Relaxed crystal structures

Rb7NaZn2O6 (P-1), relaxed in r2SCAN+rVV10:
{"group": "P-1", "cell": {"a": 7.059, "b": 9.317, "c": 11.09, "alpha": 105.81, "beta": 91.63, "gamma": 109.7}, "sites": [["Rb", "2i", 0.0139, 0.3798, 0.3168], ["Rb", "2i", 0.0229, 0.0191, 0.3161], ["Rb", "2i", 0.0647, 0.8407, 0.0228], ["Rb", "2i", 0.2778, 0.5586, 0.0905], ["Rb", "2i", 0.4491, 0.1654, 0.5988], ["Rb", "2i", 0.4712, 0.9858, 0.814], ["Rb", "2i", 0.4756, 0.6353, 0.6302], ["Na", "2i", 0.1981, 0.387, 0.7835], ["Zn", "2i", 0.0844, 0.756, 0.4365], ["Zn", "2i", 0.4139, 0.2545, 0.057], ["O", "2i", 0.1559, 0.7529, 0.2721], ["O", "2i", 0.1974, 0.3258, 0.5524], ["O", "2i", 0.2212, 0.1832, 0.1627], ["O", "2i", 0.2749, 0.8346, 0.5822], ["O", "2i", 0.306, 0.6721, 0.8797], ["O", "2i", 0.3219, 0.2469, 0.8911]]}

Rb2O2 (Immm), relaxed in r2SCAN+rVV10:
{"group": "Immm", "cell": {"a": 4.127, "b": 7.008, "c": 5.951}, "sites": [["Rb", "4g", 0, 0.254, 0], ["O", "4i", 0, 0, 0.3737]]}

Rb2ZnO2 (I4/mmm), relaxed in r2SCAN+rVV10:
{"group": "I4/mmm", "cell": {"a": 4.076, "c": 13.478}, "sites": [["Zn", "2a", 0, 0, 0], ["O", "4e", 0, 0, 0.129], ["Rb", "4e", 0, 0, 0.3358]]}

Rb4ZnO3 (P-1), relaxed in r2SCAN+rVV10:
{"group": "P-1", "cell": {"a": 7.088, "b": 9.58, "c": 11.581, "alpha": 106.68, "beta": 89.24, "gamma": 111.33}, "sites": [["Rb", "2i", 0.022, 0.375, 0.3168], ["Rb", "2i", 0.0258, 0.017, 0.3118], ["Rb", "2i", 0.0621, 0.855, 0.0084], ["Rb", "2i", 0.2794, 0.5789, 0.0967], ["Rb", "2i", 0.4405, 0.1522, 0.583], ["Rb", "2i", 0.483, 0.9937, 0.8087], ["Rb", "2i", 0.4752, 0.6421, 0.6251], ["Rb", "2i", 0.2205, 0.3931, 0.784], ["Zn", "2i", 0.0847, 0.759, 0.4484], ["Zn", "2i", 0.417, 0.2411, 0.0628], ["O", "2i", 0.1823, 0.7648, 0.2952], ["O", "2i", 0.1964, 0.316, 0.5291], ["O", "2i", 0.226, 0.1917, 0.1739], ["O", "2i", 0.274, 0.8356, 0.5871], ["O", "2i", 0.3024, 0.7045, 0.8955], ["O", "2i", 0.3225, 0.2271, 0.9055]]}

Rb4ZnO3 (P63/mmc), relaxed in r2SCAN:
{"group": "P6_3/mmc", "cell": {"a": 8.063, "c": 7.706}, "sites": [["Rb", "2a", 0, 0, 0], ["Rb", "6g", 0.5, 0, 0], ["Zn", "2c", "1/3", "2/3", 0.25], ["O", "6h", 0.1976, 0.3952, 0.25]]}

Rb6Zn2O5 (C2/m), relaxed in r2SCAN+rVV10:
{"group": "C2/m", "cell": {"a": 6.899, "b": 12.061, "c": 6.784, "beta": 90.13}, "sites": [["Rb", "4g", 0, 0.2322, 0], ["Rb", "4h", 0, 0.2169, 0.5], ["Rb", "4i", 0.6579, 0, 0.3123], ["Zn", "4i", 0.2077, 0, 0.1872], ["O", "2a", 0, 0, 0], ["O", "8j", 0.3091, 0.1346, 0.2758]]}

Rb2ZnO2 (Cmcm), relaxed in r2SCAN:
{"group": "Cmcm", "cell": {"a": 5.358, "b": 13.083, "c": 6.091}, "sites": [["Rb", "4c", 0, 0.7836, 0.25], ["Rb", "4c", 0, 0.4285, 0.25], ["Zn", "4c", 0, 0.0873, 0.25], ["O", "4a", 0, 0, 0], ["O", "4c", 0, 0.2265, 0.25]]}

Rb2ZnO2 (Cmcm), relaxed in r2SCAN+rVV10:
{"group": "Cmcm", "cell": {"a": 5.31, "b": 13.003, "c": 6.046}, "sites": [["Rb", "4c", 0, 0.7846, 0.25], ["Rb", "4c", 0, 0.4302, 0.25], ["Zn", "4c", 0, 0.0883, 0.25], ["O", "4a", 0, 0, 0], ["O", "4c", 0, 0.228, 0.25]]}

Rb4Na2Zn2O5 (C2/m), relaxed in r2SCAN+rVV10:
{"group": "C2/m", "cell": {"a": 6.446, "b": 11.255, "c": 6.683, "beta": 88.26}, "sites": [["Rb", "4g", 0, 0.2431, 0], ["Na", "4h", 0, 0.2387, 0.5], ["Rb", "4i", 0.6837, 0, 0.3218], ["Zn", "4i", 0.1907, 0, 0.2149], ["O", "2a", 0, 0, 0], ["O", "8j", 0.2738, 0.1463, 0.3149]]}

Rb2Na4Zn2O5 (C2/m), relaxed in r2SCAN:
{"group": "C2/m", "cell": {"a": 6.143, "b": 11.781, "c": 6.137, "beta": 81.91}, "sites": [["Rb", "4g", 0, 0.2317, 0], ["Na", "4h", 0, 0.2392, 0.5], ["Na", "4i", 0.6717, 0, 0.3473], ["Zn", "4i", 0.1987, 0, 0.2158], ["O", "2a", 0, 0, 0], ["O", "8j", 0.2986, 0.1332, 0.3328]]}

Rb2Zn2O3 (Pbam), relaxed in r2SCAN:
{"group": "Pbam", "cell": {"a": 6.138, "b": 10.534, "c": 4.093}, "sites": [["Rb", "4h", 0.7071, 0.0976, 0.5], ["Zn", "4g", 0.1175, 0.164, 0], ["O", "2a", 0, 0, 0], ["O", "4g", 0.4143, 0.1995, 0]]}

ZnO (P63mc), relaxed in r2SCAN+rVV10:
{"group": "P6_3mc", "cell": {"a": 3.226, "c": 5.193}, "sites": [["Zn", "2b", "1/3", "2/3", 0], ["O", "2b", "1/3", "2/3", 0.38]]}
